Relaxed surfaces of Cu2MgSiTeSe3 (Pmn21)

Miller indices refer to the conventional cell with roughly a = 8.0 Å, b = 7.0 Å, c = 6.6 Å. A slab's termination, or an adsorbate's site, needn't be the most stable one. Unless it was free, the lattice is the bulk crystal's, which may come from another functional.

A (112) slab (32 Cu, 16 Mg, 48 Se, 16 Si and 16 Te atoms), relaxed in r2SCAN+rVV10 with the first 46 atoms held:
128
Lattice="12.508 0 0 2.546 21.1349 0 0 0 25.5063" pbc="T T F"
Se 6.563 2.976 10.79
Se 7.836 13.543 10.79
Cu 4.978 4.81 10.852
Cu 6.251 15.377 10.852
Se 12.92 6.233 11.156
Se 14.193 16.801 11.156
Cu 10.604 5.628 11.302
Cu 11.877 16.195 11.302
Se 6.279 6.738 11.433
Se 7.552 17.306 11.433
Se 12.469 10.016 11.531
Se 13.742 20.584 11.531
Mg 4.534 8.575 11.818
Mg 5.807 19.142 11.818
Se 4.18 0.442 12.076
Se 5.453 11.009 12.076
Te 10.409 3.252 12.22
Te 11.682 13.82 12.22
Cu 2.322 1.986 12.286
Cu 3.595 12.553 12.286
Mg 10.031 9.562 12.36
Mg 11.304 20.129 12.36
Cu 7.948 2.804 12.735
Cu 9.221 13.371 12.735
Te 3.385 4.257 12.771
Te 4.658 14.824 12.771
Se 9.687 7.058 13.032
Se 10.96 17.626 13.032
Si 1.655 6.044 13.087
Si 2.928 16.612 13.087
Si 7.455 6.636 13.412
Si 8.728 17.203 13.412
Se 2.671 8.051 13.578
Cu 13.593 9.885 13.64
Se 3.944 18.619 13.578
Cu 14.866 20.453 13.64
Se 7.755 0.742 13.943
Se 9.028 11.309 13.943
Cu 5.439 0.136 14.089
Cu 6.712 10.704 14.089
Se 1.113 1.247 14.221
Se 2.386 11.814 14.221
Se 7.304 4.525 14.318
Se 8.577 15.092 14.318
Mg 11.877 3.083 14.606
Mg 13.15 13.651 14.606
Se 6.352 7.703 7.123
Se 7.585 18.241 7.119
Te 12.432 4.853 7.157
Se 11.71 8.706 7.717
Se 13.048 18.974 7.708
Se 4.464 0.975 8.262
Si 11.253 6.609 8.288
Se 5.638 11.939 8.33
Si 12.765 16.821 8.419
Se 3.853 5.11 8.541
Si 4.766 7.205 8.495
Si 6.001 17.657 8.468
Se 10.257 1.695 8.59
Se 11.581 12.384 8.579
Se 5.378 15.49 8.575
Cu 10.446 10.327 8.83
Cu 11.835 20.658 8.773
Cu 4.827 3.106 9.029
Cu 3.753 10.952 9.235
Se 10.552 16.588 9.243
Cu 2.419 0.409 9.27
Se 9.267 6.098 9.284
Cu 8.362 18.002 9.319
Cu 7.041 7.593 9.364
Te 2.97 8.643 9.427
Te 4.269 19.178 9.437
Mg 1.428 4.573 9.454
Mg 8.903 3.538 9.709
Mg 10.083 14.124 9.701
Cu 12.589 8.17 9.84
Cu 13.987 18.803 9.86
Mg 3.224 15.094 9.951
Te 9.769 20.164 10.041
Te 8.417 9.722 10.07
Si 5.553 0.88 10.25
Se 1.082 2.076 10.243
Si 6.726 11.598 10.204
Se 2.359 12.617 10.212
Si 11.364 1.544 10.559
Si 12.641 12.151 10.573
Se 12.748 5.528 14.826
Se 14.084 16.059 14.888
Te 6.426 8.298 14.989
Te 7.761 18.867 15.061
Mg 6.169 14.825 15.168
Cu 11.938 17.321 15.225
Mg 4.759 4.506 15.283
Cu 10.619 6.828 15.269
Te 13.233 19.698 15.525
Se 4.501 1.846 15.563
Cu 3.902 7.632 15.604
Te 11.854 9.253 15.552
Cu 5.244 18.442 15.634
Se 5.91 12.274 15.654
Si 9.061 0.457 15.845
Si 10.238 11.182 15.892
Cu 8.726 5.183 15.978
Si 3.795 11.681 16.14
Si 2.406 1.198 16.228
Se 11.121 13.285 16.246
Se 10.197 2.323 16.448
Cu 1.838 4.857 16.451
Cu 3.011 15.177 16.546
Cu 5.992 0.638 16.716
Cu 9.131 15.499 16.689
Mg 12.232 0.539 16.839
Mg 8.543 8.34 16.846
Se 5.047 16.319 16.842
Mg 9.988 18.62 16.795
Mg 1.281 10.611 16.873
Se 3.607 9.623 17.046
Se 3.828 5.839 17.104
Se 4.645 20.285 17.107
Se 11.16 16.537 17.304
Cu 7.469 12.83 17.422
Cu 13.058 13.178 17.392
Se 9.888 6.362 17.491
Se 8.886 10.841 17.678
Se 10.396 20.988 17.72
Te 1.307 2.736 17.816
Te 2.866 13.159 18.058
Te 7.194 15.162 18.23

A (212) slab (20 Cu, 10 Mg, 30 Se, 10 Si and 10 Te atoms), relaxed in r2SCAN+rVV10 with the first 36 atoms held:
80
Lattice="10.381 0 0 -4.1575 14.853 0 0 0 28.398" pbc="T T F"
Cu -1.601 7.219 11.612
Si -0.048 11.11 11.646
Cu 1.599 14.67 11.68
Mg 7.047 3.501 11.939
Se 6.058 14.748 12.247
Se 1.41 4 12.339
Te 4.666 11.044 12.292
Cu 3.589 4.998 12.422
Se 3.186 7.389 12.431
Cu 6.789 12.449 12.489
Si 5.143 8.597 12.562
Mg 1.857 1.498 12.669
Te -0.525 9.063 13.014
Se 0.867 12.754 12.974
Se 8.377 5.394 13.159
Se 6.601 1.374 13.296
Cu 8.78 0.663 14.002
Si -0.048 4.554 14.035
Cu 1.599 8.114 14.069
Mg 2.89 11.799 14.329
Se 6.058 8.193 14.636
Te 4.666 4.488 14.681
Se -2.747 12.297 14.729
Se 3.186 0.834 14.821
Cu -0.568 13.295 14.811
Cu 6.789 5.893 14.879
Si 5.143 2.041 14.952
Mg -2.301 9.796 15.059
Te -0.525 2.507 15.403
Se 0.867 6.198 15.363
Se 4.219 13.692 15.548
Se 2.443 9.671 15.686
Cu 4.622 8.961 16.391
Si 6.176 12.852 16.425
Cu 1.599 1.559 16.459
Mg 2.89 5.243 16.718
Se -3.979 14.44 8.527
Se 2.243 4.117 8.572
Mg 0.975 1.954 8.95
Se -0.436 6.56 9.635
Te 8.686 2.718 9.754
Se 1.241 10.429 9.9
Se 2.981 14.011 9.864
Si 9.087 0.241 10.164
Si 3.592 3.456 10.193
Cu 0.274 4.384 10.184
Cu -2.524 14.474 10.445
Te 3.745 0.988 10.531
Se 5.27 4.803 10.61
Cu 3.041 11.797 10.563
Se -1.887 12.099 10.642
Mg 1.286 7.965 10.686
Se 6.443 7.862 10.849
Mg 7.498 9.982 11.418
Se 5.96 1.552 17.033
Se -0.877 8.884 17.07
Te 0.472 12.777 17.128
Se 7.615 5.748 17.171
Mg 7.924 3.214 17.334
Si 0.926 10.35 17.341
Cu -0.364 6.332 17.532
Cu 2.771 14.098 17.487
Se -3.204 14.42 17.705
Se 4.243 7.101 17.808
Te 5.696 10.832 17.845
Se 2.386 3.175 18.093
Cu 7.647 9.351 18.398
Cu 5.007 3.005 18.588
Cu 5.148 14.781 18.743
Si 0.485 4.23 18.812
Si 6.18 6.424 18.944
Cu 2.377 7.69 19.085
Mg 3.389 11.967 19.084
Se 9.435 2.505 19.373
Se 1.768 9.98 19.415
Se 3.207 14.335 19.822
Te 0.466 6.366 19.983
Cu 7.494 3.44 20.081
Se 7.017 8.004 20.199
Te 5.383 4.553 20.481

A (212) slab (32 Cu, 16 Mg, 48 Se, 16 Si and 16 Te atoms), relaxed in r2SCAN+rVV10 with the first 35 atoms held:
128
Lattice="10.381 0 0 -4.1575 14.853 0 0 0 35.5666" pbc="T T F"
Te -0.525 2.507 15.403
Se 0.867 6.198 15.363
Se 4.219 13.692 15.548
Se 2.443 9.671 15.686
Cu 4.622 8.961 16.391
Si 6.176 12.852 16.425
Cu 1.599 1.559 16.459
Mg 2.89 5.243 16.718
Se 6.058 1.638 17.026
Se 7.634 5.742 17.118
Te 0.508 12.786 17.071
Cu -0.568 6.74 17.201
Se -0.971 9.131 17.21
Si 0.985 10.339 17.341
Cu 2.632 14.191 17.269
Mg 8.08 3.24 17.448
Te 5.699 10.805 17.793
Se -3.29 14.496 17.753
Se 4.219 7.136 17.938
Se 2.443 3.116 18.075
Cu 4.622 2.405 18.781
Si 6.176 6.296 18.815
Cu -2.559 9.857 18.848
Mg -1.268 13.541 19.108
Se 1.9 9.935 19.415
Te 0.508 6.23 19.46
Se 3.476 14.039 19.508
Cu 9.813 0.184 19.59
Se 9.41 2.576 19.6
Si 0.985 3.783 19.731
Cu 2.632 7.635 19.658
Mg 3.923 11.538 19.838
Se 7.091 7.94 20.143
Te 5.699 4.249 20.182
Se 4.219 0.581 20.327
Se -3.98 14.365 8.53
Se 2.271 3.991 8.552
Mg 1.021 1.851 9.017
Te 8.673 2.706 9.633
Se -0.45 6.548 9.559
Se 2.907 13.987 9.755
Se 1.342 10.427 9.961
Si 9.007 0.223 10.052
Cu 0.278 4.368 10.092
Si 3.581 3.341 10.226
Cu -2.603 14.378 10.526
Se 5.325 4.648 10.577
Cu 3.151 11.831 10.58
Se -1.781 12.061 10.604
Te 3.663 0.898 10.73
Mg 1.184 7.964 10.723
Se 6.429 7.793 10.802
Mg 7.502 9.942 11.398
Cu -1.561 7.238 11.516
Si 0.08 11.171 11.674
Cu 1.75 14.561 11.723
Mg 7.249 3.508 11.936
Cu 3.512 4.733 12.191
Se 5.84 14.723 12.183
Se 1.274 3.894 12.293
Te 4.769 10.987 12.259
Cu -3.434 12.566 12.338
Se 3.068 7.261 12.395
Si 5.042 8.444 12.47
Mg 1.72 1.406 12.849
Te -0.651 9.155 13.094
Se 0.94 12.761 13.075
Se 8.377 5.464 13.192
Se 6.591 1.404 13.254
Cu 8.722 0.693 14.059
Si -0.086 4.586 14.072
Cu 1.593 8.102 14.078
Mg 2.999 11.773 14.355
Te 4.591 4.453 14.599
Se 5.965 8.136 14.575
Se -2.777 12.285 14.671
Cu -0.6 13.244 14.845
Se 3.2 0.785 14.863
Cu 6.718 5.846 14.906
Si 5.139 2.031 14.957
Mg -2.521 9.808 15.279
Se -1.715 11.41 20.438
Cu 0.437 10.661 21.168
Si 1.998 14.567 21.214
Cu 7.821 3.293 21.274
Mg -1.328 6.983 21.59
Se 1.916 3.393 21.787
Te -3.522 14.527 21.764
Se 3.534 7.45 21.872
Se 5.232 10.818 21.924
Cu 2.744 1.133 22.15
Cu 5.742 8.408 22.093
Si -3.232 12.053 22.065
Mg 3.941 4.959 22.354
Te 1.535 12.507 22.532
Se 7.078 1.345 22.555
Se 0.063 8.859 22.705
Se 8.738 4.815 22.864
Cu 0.613 4.337 23.603
Si 2.108 8.137 23.578
Cu 3.69 11.622 23.59
Mg 9.24 0.48 23.74
Se -2.401 11.592 24.16
Se 5.426 4.046 24.304
Se 3.534 0.907 24.386
Te 6.776 7.937 24.355
Si 7.25 5.5 24.535
Mg -0.387 13.201 24.494
Cu 5.923 1.526 24.748
Cu -1.317 9.329 24.655
Se 0.171 2.346 24.901
Se 3.073 9.69 24.878
Te 1.664 6.135 25.062
Se 4.507 13.283 25.146
Cu 3.543 4.55 25.58
Cu -3.36 13.07 25.698
Cu 1.032 10.037 25.901
Si 2.623 14.323 25.937
Si 2.043 1.624 26.1
Cu 8.711 2.873 26.237
Mg -0.699 7.188 26.26
Se 1.193 12.608 26.532
Se 8.108 5.166 26.606
Se -0.901 9.565 26.985
Te 6.816 1.561 27.183
Cu -0.736 13.564 27.242
Se 2.878 3.198 27.367
Te -2.901 14.584 27.608
